Relaxed surfaces of CaMg2Si2Li4N6 (C2/m)

Miller indices refer to the conventional cell with roughly a = 5.7 Å, b = 9.6 Å, c = 5.5 Å, beta = 93.0°. A slab's termination, or an adsorbate's site, needn't be the most stable one. Unless it was free, the lattice is the bulk crystal's, which may come from another functional.

A (001) slab (2 Ca, 8 Li, 4 Mg, 12 N and 4 Si atoms), relaxed in r2SCAN:
30
Lattice="5.5985 0 0 -2.7992 4.9041 0 0 0 24.6469" pbc="T T F"
Li -0.798 1.633 7.39
Li 2.001 3.271 7.39
Si 2.039 0 7.846
N 3.698 0 8.022
N 1.233 1.482 8.165
N -1.567 3.422 8.165
Mg 2.909 1.854 9.506
Mg 0.11 3.05 9.506
Ca 5.564 0 9.594
N 4.39 1.477 10.943
N 1.591 3.427 10.943
N 1.88 0 11.293
Si 3.632 0 11.545
Li 0.814 1.712 11.635
Li 3.613 3.192 11.635
Li 4.596 1.712 13.012
Li 1.797 3.192 13.012
Si 1.778 0 13.102
N 3.529 0 13.354
N 1.019 1.477 13.704
N -1.78 3.427 13.704
Ca 5.444 0 15.053
Mg 2.501 1.854 15.141
Mg -0.299 3.05 15.141
N 4.177 1.482 16.482
N 1.378 3.422 16.482
N 1.711 0 16.625
Si 3.37 0 16.8
Li 0.61 1.633 17.257
Li 3.409 3.271 17.257

A (13-1) slab (5 Ca, 20 Li, 10 Mg, 30 N and 10 Si atoms), relaxed in r2SCAN with the first 21 atoms held:
75
Lattice="7.7138 0 0 1.8246 7.7388 0 0 0 26.6705" pbc="T T F"
Li 5.678 0.406 11.462
Li 3.715 2.894 11.573
Si 1.794 5.586 11.572
Li 2.036 1.757 12.568
Si 5.781 6.804 12.57
Li 7.787 4.245 12.68
N 5.865 5.131 13.106
Mg 5.751 2.709 13.177
N 4.367 7.631 13.247
Ca 0 0 13.335
N 1.711 5.39 13.317
N 5.172 0.108 13.424
N 7.828 2.349 13.353
Mg 3.788 5.03 13.493
N 3.674 2.607 13.565
Li 1.751 3.493 13.991
Si 3.757 0.934 14.101
Li 7.502 5.982 14.102
Si 7.744 2.153 15.099
Li 5.824 4.844 15.097
Li 3.861 7.333 15.209
Li 2.295 5.881 7.415
Li 4.023 3.45 7.541
Si 5.859 0.536 7.908
Ca 1.899 1.504 8.02
N 7.728 6.63 7.953
N 4.531 1.57 8.104
N 2.116 3.958 8.298
Mg 5.593 6.366 8.27
N 7.133 1.54 8.447
Mg 7.829 4.564 8.358
N 3.681 6.961 8.416
N 5.738 4.219 8.469
Si 5.775 2.591 9.007
Li 3.579 5.143 9.067
Li 1.889 7.383 9.058
Si 2.002 3.674 10.027
Li 3.983 1.167 10.065
Li 7.723 6.465 10.115
N 2.064 1.995 10.479
Mg 3.848 7.428 10.55
N 5.642 2.322 10.736
N 8.291 4.571 10.651
Ca 5.718 4.674 10.821
N 5.909 7.014 10.846
Mg 7.706 1.807 10.851
N 3.191 4.697 10.945
N 9.418 7.258 11.032
N 0.121 0.481 15.638
N 6.347 3.042 15.725
N 3.629 0.725 15.824
Ca 3.82 3.065 15.85
Mg 1.833 5.932 15.819
N 3.896 5.417 15.934
N 1.248 3.168 16.019
Mg 5.691 0.311 16.121
N 7.474 5.744 16.191
Li 1.815 1.274 16.556
Si 7.536 4.065 16.643
Li 5.555 6.572 16.606
Li 7.65 0.356 17.612
Li 5.959 2.596 17.604
Si 3.764 5.148 17.663
N 3.801 3.519 18.202
N 2.406 6.198 18.224
N 5.857 0.778 18.254
Mg 1.709 3.174 18.313
Mg 3.946 1.372 18.4
N 7.422 3.781 18.373
N 5.008 6.169 18.566
N 1.81 1.109 18.718
Ca 7.639 6.235 18.65
Si 3.68 7.202 18.762
Li 5.515 4.289 19.129
Li 7.243 1.858 19.255

A (010) slab (3 Ca, 12 Li, 6 Mg, 18 N and 6 Si atoms), relaxed in r2SCAN with the first 15 atoms held:
45
Lattice="5.5023 0 0 0.1921 5.5952 0 0 0 28.5054" pbc="T T F"
Mg 0.096 2.798 12.414
Li 3.467 0.876 12.546
Li 2.227 4.719 12.546
N 1.405 1.176 12.778
N 4.29 4.419 12.778
Ca 0 0 14.253
Si 2.04 1.894 14.253
N 3.854 1.94 14.253
N 1.841 3.655 14.253
Si 3.655 3.701 14.253
N 1.405 1.176 15.727
N 4.29 4.419 15.727
Li 3.467 0.876 15.96
Li 2.227 4.719 15.96
Mg 0.096 2.798 16.091
Li 2.18 1.926 7.563
Li 3.514 3.669 7.563
Mg 0 0 7.915
N 4.126 1.59 7.902
N 1.568 4.005 7.902
Ca 0.096 2.798 9.247
N 1.693 0.834 9.354
Si 3.512 0.938 9.373
Si 2.183 4.657 9.373
N 4.001 4.761 9.354
N 4.176 1.639 10.834
N 1.518 3.956 10.834
Li 2.102 1.948 11.073
Li 3.593 3.647 11.073
Mg 0 0 11.186
Mg 0 0 17.319
Li 2.102 1.948 17.433
Li 3.593 3.647 17.433
N 4.176 1.639 17.671
N 1.518 3.956 17.671
Si 3.512 0.938 19.132
Si 2.183 4.657 19.132
N 1.693 0.834 19.151
N 4.001 4.761 19.151
Ca 0.096 2.798 19.259
Mg 0 0 20.591
N 4.126 1.59 20.604
N 1.568 4.005 20.604
Li 2.18 1.926 20.942
Li 3.514 3.669 20.942

A (100) slab (8 Ca, 32 Li, 16 Mg, 48 N and 16 Si atoms), relaxed in r2SCAN with the first 54 atoms held:
120
Lattice="9.8082 0 0 0 11.0045 0 0 0 26.2103" pbc="T T F"
N 0 1.841 11.165
Li 3.197 3.563 11.183
Li 6.611 3.563 11.183
Si 0 3.655 11.211
N 0 7.343 11.165
Li 3.197 9.066 11.183
Li 6.611 9.066 11.183
Si 0 9.157 11.211
N 3.429 1.501 11.484
N 6.379 1.501 11.484
N 3.429 7.003 11.484
N 6.379 7.003 11.484
N 1.475 4.29 11.929
N 8.333 4.29 11.929
N 1.475 9.792 11.929
N 8.333 9.792 11.929
Si 4.904 2.136 12.201
Li 1.707 2.227 12.229
Li 8.101 2.227 12.229
N 4.904 3.95 12.248
Si 4.904 7.638 12.201
Li 1.707 7.73 12.229
Li 8.101 7.73 12.229
N 4.904 9.452 12.248
Ca 0 0.192 13.105
Mg 3.065 0.192 13.105
Mg 6.743 0.192 13.105
Ca 0 5.694 13.105
Mg 3.065 5.694 13.105
Mg 6.743 5.694 13.105
N 4.904 1.937 13.963
Li 1.707 3.659 13.981
Li 8.101 3.659 13.981
Si 4.904 3.751 14.009
N 4.904 7.439 13.963
Li 1.707 9.162 13.981
Li 8.101 9.162 13.981
Si 4.904 9.253 14.009
N 1.475 1.597 14.281
N 8.333 1.597 14.281
N 1.475 7.099 14.281
N 8.333 7.099 14.281
N 3.429 4.386 14.727
N 6.379 4.386 14.727
N 3.429 9.888 14.727
N 6.379 9.888 14.727
Si 0 2.232 14.999
Li 3.197 2.323 15.027
Li 6.611 2.323 15.027
N 0 4.046 15.045
Si 0 7.734 14.999
Li 3.197 7.826 15.027
Li 6.611 7.826 15.027
N 0 9.548 15.045
Ca 9.657 5.322 7.724
Mg 3.207 0.586 7.854
Li 3.23 5.985 8.044
Li 6.625 0.718 8.057
Mg 6.507 6.386 8.087
Li 9.715 10.922 8.115
N 4.768 1.801 8.249
N 4.742 7.36 8.208
Li 2.606 8.182 8.443
Li 1.799 3.335 8.507
Si 4.845 3.442 8.566
N 1.386 6.7 8.629
N 1.494 1.314 8.694
N 8.429 1.268 8.684
Li 7.684 3.076 8.747
N 6.243 4.409 8.707
N 8.385 6.904 8.685
Si 4.936 8.953 8.682
Li 7.924 8.866 8.75
N 3.464 9.846 8.945
N 6.329 9.794 9.102
N 3.406 4.181 9.154
Si 0.085 7.564 9.336
Si 0.01 1.965 9.378
N 0.005 3.768 9.397
N 0.077 9.331 9.432
Li 3.069 2.12 9.686
Mg 1.74 10.7 10.007
Ca 4.921 0.216 10.268
Ca 4.874 5.699 10.277
Mg 7.881 0.31 10.394
Mg 1.915 5.714 10.368
Mg 8.023 5.954 10.523
Mg 8.023 10.937 15.687
Mg 1.915 0.172 15.842
Mg 7.881 5.577 15.816
Ca 4.874 0.188 15.933
Ca 4.921 5.671 15.942
Mg 1.74 6.191 16.204
Li 3.069 3.767 16.524
N 0.005 2.119 16.814
Si 0.01 3.921 16.832
N 0.077 7.56 16.778
Si 0.085 9.327 16.874
N 3.406 1.706 17.056
N 6.329 7.097 17.108
N 3.464 7.045 17.266
N 6.243 1.478 17.503
Li 7.684 2.811 17.463
N 1.494 4.572 17.516
N 8.429 4.618 17.526
Si 4.936 7.938 17.528
Li 7.924 8.025 17.46
N 8.385 9.987 17.526
Si 4.845 2.444 17.644
N 1.386 10.191 17.581
Li 1.799 2.552 17.703
Li 2.606 8.709 17.767
N 4.768 4.086 17.961
N 4.742 9.531 18.002
Li 9.715 5.969 18.095
Mg 6.507 10.505 18.123
Li 6.625 5.169 18.153
Li 3.23 10.906 18.166
Mg 3.207 5.3 18.357
Ca 9.657 0.565 18.486
